Relaxed structures from a DFT study of AlMeCl2 adsorbed on bare α-Al2O3(0001)

They can include metastable forms and reference structures, such as a clean host or a free molecule. Learned potentials proposed many of the starting structures, and made any amorphous part.

A slab (Al57CCl2H3O84), relaxed in r2SCAN+rVV10 with the first 35 atoms held:
147
Lattice="12.5758 0 0 -6.2879 10.891 0 0 0 28" pbc="T T F"
Al 0.001 0 5
Al 8.085 1.556 5
Al 3.594 3.112 5
Al -0.897 4.668 5
Al 7.187 6.224 5
Al 2.696 7.78 5
Al -1.796 9.335 5
O 11.002 0.59 5.137
O 1.299 1.069 5.137
O 3.871 1.453 5.137
O 6.511 2.146 5.137
O 9.383 2.625 5.137
O -0.621 3.009 5.137
O 2.019 3.702 5.137
O 4.892 4.181 5.137
O 7.464 4.565 5.137
O -2.472 5.258 5.137
O 0.401 5.737 5.137
O 2.972 6.121 5.137
O 5.612 6.814 5.137
O -4.091 7.293 5.137
O -1.519 7.677 5.137
O 1.121 8.369 5.137
O 3.994 8.848 5.137
O 6.565 9.233 5.137
O -3.37 9.925 5.137
O -0.498 10.404 5.137
O 2.074 10.789 5.137
Al 5.391 1.038 6.002
Al 0.899 2.594 6.002
Al 8.984 4.149 6.002
Al 4.492 5.705 6.002
Al 0.001 7.261 6.002
Al -4.49 8.817 6.002
Al 3.594 10.373 6.002
Al 2.696 0.516 6.284
Al 10.782 2.075 6.284
Al 6.289 3.631 6.275
Al 1.796 5.189 6.282
Al -2.692 6.742 6.285
Al 5.39 8.299 6.285
Al 0.897 9.852 6.283
O 4.273 0.06 7.285
O 6.793 0.555 7.275
O 9.602 0.933 7.28
O -0.215 1.615 7.29
O 2.294 2.111 7.275
O 5.101 2.486 7.272
O 7.875 3.175 7.276
O 10.388 3.669 7.285
O 0.608 4.043 7.283
O 3.372 4.734 7.27
O 5.893 5.235 7.275
O 8.699 5.604 7.279
O -1.11 6.287 7.276
O 1.399 6.787 7.276
O 4.206 7.163 7.287
O 6.969 7.848 7.282
O -3.09 8.343 7.288
O -0.287 8.71 7.277
O 2.484 9.397 7.286
O 4.998 9.896 7.29
O -4.778 10.269 7.29
Al 3.582 3.108 8.142
Al 8.094 1.548 8.151
Al -0.894 4.677 8.18
Al 7.188 6.236 8.159
Al 2.685 7.78 8.183
Al -1.789 9.328 8.187
Al -6.285 10.89 8.19
Al 5.377 1.011 8.595
Al 0.889 2.59 8.588
Al 9.011 4.151 8.597
Al 4.474 5.732 8.592
Al 0 7.263 8.585
Al -4.484 8.824 8.593
Al 3.601 10.364 8.59
O 6.701 2.037 9.421
O 4.701 4.08 9.41
O 7.461 4.775 9.435
O 8.378 0.105 9.47
O 11.17 0.475 9.499
O 1.12 0.98 9.499
O 3.887 1.681 9.478
O 9.176 2.533 9.495
O -0.618 3.212 9.491
O 2.189 3.588 9.461
O -2.277 5.153 9.456
O 0.219 5.648 9.482
O 2.964 6.345 9.454
O 5.795 6.672 9.503
O 8.296 7.197 9.475
O -1.504 7.88 9.488
O 1.289 8.26 9.486
O 3.819 8.749 9.497
O 6.583 9.431 9.501
O -3.192 9.823 9.499
O -0.684 10.289 9.459
Al 6.275 3.626 10.178
Al 2.728 0.53 10.506
Al 10.764 2.09 10.5
Al 1.807 5.195 10.465
Al -2.695 6.731 10.472
Al 5.389 8.269 10.505
Al 0.889 9.865 10.475
Al 8.075 1.552 10.732
Al 3.589 3.128 10.71
Al 7.191 6.198 10.749
Al -0.916 4.663 10.765
Al 2.71 7.766 10.77
Al -1.787 9.365 10.779
Al -6.28 10.89 10.773
O 3.232 4.656 11.544
O 4.143 0.017 11.646
O 6.934 0.475 11.562
O 9.579 1.152 11.638
O -0.399 1.528 11.638
O 2.503 2.029 11.637
O 5.178 2.723 11.569
O -2.054 3.569 11.634
O 0.625 4.252 11.615
O 8.707 5.758 11.562
O -1.303 6.189 11.632
O 1.58 6.668 11.631
O 4.226 7.317 11.642
O 6.793 7.708 11.645
O -2.915 8.23 11.622
O -0.272 8.927 11.64
O 2.3 9.306 11.621
O 5.173 9.774 11.639
O -4.753 10.475 11.64
O 7.634 3.114 11.658
O 6.054 5.024 11.674
Al 0 7.261 11.732
Al 3.597 10.379 11.744
Al 0.909 2.594 11.753
Al -4.495 8.806 11.754
Al 9.011 4.176 12.136
Al 4.452 5.699 12.131
Al 5.425 1.038 12.158
Al 6.257 3.521 12.853
C 5.799 1.694 14.091
H 6.098 0.638 14.219
Cl 8.161 4.208 14.221
Cl 4.794 4.827 14.208
H 4.837 1.823 14.593
H 6.548 2.155 14.741

A slab (Al57CCl2H3O84), relaxed in r2SCAN+rVV10 with the first 35 atoms held:
147
Lattice="12.5758 0 0 -6.2879 10.891 0 0 0 28" pbc="T T F"
Al 0.001 0 5
Al 8.085 1.556 5
Al 3.594 3.112 5
Al -0.897 4.668 5
Al 7.187 6.224 5
Al 2.696 7.78 5
Al -1.796 9.335 5
O 11.002 0.59 5.137
O 1.299 1.069 5.137
O 3.871 1.453 5.137
O 6.511 2.146 5.137
O 9.383 2.625 5.137
O -0.621 3.009 5.137
O 2.019 3.702 5.137
O 4.892 4.181 5.137
O 7.464 4.565 5.137
O -2.472 5.258 5.137
O 0.401 5.737 5.137
O 2.972 6.121 5.137
O 5.612 6.814 5.137
O -4.091 7.293 5.137
O -1.519 7.677 5.137
O 1.121 8.369 5.137
O 3.994 8.848 5.137
O 6.565 9.233 5.137
O -3.37 9.925 5.137
O -0.498 10.404 5.137
O 2.074 10.789 5.137
Al 5.391 1.038 6.002
Al 0.899 2.594 6.002
Al 8.984 4.149 6.002
Al 4.492 5.705 6.002
Al 0.001 7.261 6.002
Al -4.49 8.817 6.002
Al 3.594 10.373 6.002
Al 2.7 0.509 6.276
Al 10.773 2.076 6.283
Al 6.296 3.631 6.282
Al 1.798 5.195 6.282
Al -2.697 6.744 6.287
Al 5.388 8.294 6.286
Al 0.9 9.854 6.286
O 4.278 0.066 7.276
O 6.795 0.556 7.284
O 9.6 0.932 7.277
O -0.211 1.614 7.28
O 2.3 2.13 7.283
O 5.116 2.49 7.267
O 7.886 3.174 7.271
O 10.41 3.67 7.298
O 0.606 4.046 7.291
O 3.356 4.717 7.298
O 5.883 5.222 7.28
O 8.699 5.594 7.275
O -1.115 6.296 7.277
O 1.399 6.785 7.282
O 4.193 7.148 7.284
O 6.965 7.844 7.282
O -3.095 8.347 7.28
O -0.284 8.719 7.281
O 2.48 9.394 7.282
O 4.989 9.885 7.278
O -4.786 10.281 7.292
Al 8.097 1.56 8.178
Al 3.634 3.103 8.155
Al -0.901 4.708 8.195
Al 7.186 6.212 8.175
Al 2.687 7.78 8.185
Al -1.789 9.334 8.175
Al 6.257 10.869 8.179
Al 0.886 2.598 8.485
Al 5.431 1.035 8.607
Al 8.987 4.144 8.6
Al 4.479 5.711 8.6
Al -0.005 7.279 8.602
Al -4.501 8.795 8.609
Al 3.58 10.364 8.6
O 3.876 1.675 9.419
O 6.712 2.055 9.44
O 8.295 7.169 9.44
O -3.189 9.839 9.446
O 8.364 0.104 9.47
O 11.178 0.462 9.47
O 1.121 1.013 9.483
O 9.217 2.522 9.479
O 4.67 4.07 9.465
O 7.466 4.761 9.473
O -2.28 5.139 9.481
O 0.205 5.653 9.474
O 2.959 6.32 9.491
O 5.778 6.7 9.471
O -1.519 7.903 9.468
O 1.287 8.273 9.488
O 3.811 8.745 9.486
O 6.587 9.472 9.497
O -0.725 10.319 9.505
O -0.532 3.165 9.554
O 2.093 3.513 9.6
Al 2.727 0.523 10.223
Al 10.761 2.049 10.516
Al 6.289 3.602 10.484
Al 1.774 5.228 10.538
Al -2.718 6.784 10.473
Al 5.401 8.287 10.499
Al 0.872 9.88 10.497
Al 7.182 6.228 10.75
Al 8.065 1.548 10.755
Al 3.638 3.099 10.775
Al -0.922 4.718 10.811
Al 2.689 7.797 10.768
Al -1.827 9.372 10.791
Al 6.28 10.857 10.79
Al 0.855 2.663 11.112
O -2.98 8.266 11.545
O 6.929 0.46 11.577
O 9.593 1.127 11.633
O -0.356 1.523 11.574
O 2.423 1.934 11.571
O 5.124 2.624 11.578
O 7.685 3.075 11.627
O -2.036 3.567 11.621
O 0.61 4.281 11.619
O 3.201 4.62 11.631
O 6.054 5.104 11.606
O 8.701 5.811 11.618
O -1.317 6.244 11.638
O 1.555 6.71 11.649
O 4.206 7.353 11.632
O 6.798 7.758 11.592
O 2.284 9.314 11.636
O -0.313 8.953 11.651
O 5.16 9.776 11.654
O -4.715 10.449 11.687
O 4.029 0.062 11.766
Al 8.969 4.154 11.821
Al 4.49 5.699 11.832
Al 3.584 10.368 11.845
Al -0.019 7.302 11.852
Al -4.5 8.71 12.225
Al 5.488 1.073 12.277
Al 2.558 0.593 12.849
Cl -4.224 9.022 14.319
Cl 5.36 1.035 14.396
H 0.897 1.37 14.542
C 1.991 1.405 14.502
H 2.29 2.457 14.52
H 2.377 0.918 15.394

The free adsorbate (AlCCl2H3), relaxed in r2SCAN+rVV10:
7
AlCCl2H3
Al -0.859 -0.31 -0.276
C 0.866 0.335 0.277
H 1.128 -0.066 1.259
H 0.903 1.423 0.33
H 1.642 -0.002 -0.414
Cl -2.447 0.975 -0.709
Cl -1.232 -2.355 -0.467
